Relaxed surfaces of Mn5Ge3 (P63/mcm)

Miller indices refer to the conventional cell with roughly a = 7.2 Å, c = 5.1 Å. A slab's termination, or an adsorbate's site, needn't be the most stable one. Unless it was free, the lattice is the bulk crystal's, which may come from another functional.

A (10-12) slab with H added as an adsorbate (24 Ge, 1 H and 40 Mn atoms, net moment 122.6 μB), relaxed in RPBE with the first 38 atoms held:
65
Lattice="7.2205 0 0 0 13.481 0 0 0 23.1278" pbc="T T F"
Ge 5.791 1.758 5.844
Ge 5.04 8.499 5.844
Mn 0.04 3.73 6.346
Mn 3.571 10.47 6.346
Ge 0.809 6.157 6.522
Ge 2.802 12.898 6.522
Mn 0.752 0.852 6.602
Mn 2.858 7.593 6.602
Mn 5.473 6.334 7.008
Mn 5.358 13.074 7.008
Mn 3.581 1.77 7.087
Mn 0.029 8.511 7.087
Ge 4.989 3.942 7.553
Mn 2.698 4.901 7.629
Ge 5.841 10.683 7.553
Mn 0.912 11.641 7.629
Ge 1.453 2.73 8.15
Ge 2.157 9.47 8.15
Mn 6.332 1.901 8.66
Mn 0.003 4.809 8.714
Mn 4.498 8.642 8.66
Mn 3.607 11.55 8.714
Mn 1.776 0.461 9.216
Ge 4.35 0.464 9.181
Mn 1.835 7.202 9.216
Ge 6.48 7.205 9.181
Mn 3.6 2.895 9.497
Mn 0.01 9.635 9.497
Mn 4.464 5.832 9.767
Mn 6.366 12.573 9.767
Ge 2.159 4.904 10.151
Ge 1.451 11.645 10.151
Ge 5.769 3.715 10.477
Ge 5.062 10.456 10.477
Mn 0.854 2.787 10.861
Mn 2.756 9.528 10.861
Mn 7.211 5.725 11.131
Mn 3.62 12.466 11.131
Mn 5.438 1.417 11.401
Mn 5.387 8.15 11.416
Ge 0.743 8.153 11.445
Ge 2.863 1.418 11.46
Mn 3.621 3.809 11.915
Mn 2.755 6.739 11.948
Mn 7.216 10.55 11.917
Mn 0.882 13.45 11.951
Ge 5.085 5.864 12.49
Ge 5.762 12.641 12.49
Mn 6.364 3.663 13.043
Ge 1.415 4.724 13.017
Mn 4.522 10.46 12.998
Ge 2.227 11.418 13.082
Mn 7.197 6.85 13.543
Mn 3.633 0.107 13.55
Mn 1.753 2.308 13.605
Mn 1.753 9.023 13.616
Mn 6.477 1.06 14.011
Mn 4.373 7.746 14.037
Ge 4.368 2.448 14.077
Ge 6.41 9.195 14.107
H 0.076 2.63 14.26
Mn 3.653 4.879 14.283
Mn 7.154 11.62 14.286
Ge 1.429 0.078 14.748
Ge 2.183 6.852 14.783

A (10-12) slab (24 Ge and 40 Mn atoms, net moment 123.2 μB), relaxed in RPBE with the first 38 atoms held:
64
Lattice="7.2205 0 0 0 13.481 0 0 0 23.1278" pbc="T T F"
Ge 5.791 1.758 5.844
Ge 5.04 8.499 5.844
Mn 0.04 3.73 6.346
Mn 3.571 10.47 6.346
Ge 0.809 6.157 6.522
Ge 2.802 12.898 6.522
Mn 0.752 0.852 6.602
Mn 2.858 7.593 6.602
Mn 5.473 6.334 7.008
Mn 5.358 13.074 7.008
Mn 3.581 1.77 7.087
Mn 0.029 8.511 7.087
Ge 4.989 3.942 7.553
Mn 2.698 4.901 7.629
Ge 5.841 10.683 7.553
Mn 0.912 11.641 7.629
Ge 1.453 2.73 8.15
Ge 2.157 9.47 8.15
Mn 6.332 1.901 8.66
Mn 0.003 4.809 8.714
Mn 4.498 8.642 8.66
Mn 3.607 11.55 8.714
Mn 1.776 0.461 9.216
Ge 4.35 0.464 9.181
Mn 1.835 7.202 9.216
Ge 6.48 7.205 9.181
Mn 3.6 2.895 9.497
Mn 0.01 9.635 9.497
Mn 4.464 5.832 9.767
Mn 6.366 12.573 9.767
Ge 2.159 4.904 10.151
Ge 1.451 11.645 10.151
Ge 5.769 3.715 10.477
Ge 5.062 10.456 10.477
Mn 0.854 2.787 10.861
Mn 2.756 9.528 10.861
Mn 7.211 5.725 11.131
Mn 3.62 12.466 11.131
Ge 2.87 1.414 11.447
Mn 5.444 1.418 11.413
Ge 0.74 8.155 11.447
Mn 5.386 8.158 11.411
Mn 3.613 3.81 11.916
Mn 7.217 10.55 11.915
Mn 2.725 6.718 11.968
Mn 0.885 13.461 11.969
Ge 5.065 5.887 12.477
Ge 5.767 12.632 12.477
Mn 6.313 3.714 13
Mn 4.523 10.461 12.999
Ge 1.38 4.681 13.077
Ge 2.23 11.418 13.076
Mn 3.638 0.105 13.546
Mn 7.189 6.85 13.545
Mn 1.859 2.289 13.621
Mn 1.747 9.026 13.621
Mn 6.466 1.025 14.032
Mn 4.365 7.763 14.031
Ge 4.419 2.46 14.108
Ge 6.41 9.204 14.107
Mn 3.654 4.89 14.285
Mn 7.178 11.632 14.284
Ge 1.428 0.122 14.787
Ge 2.181 6.859 14.785
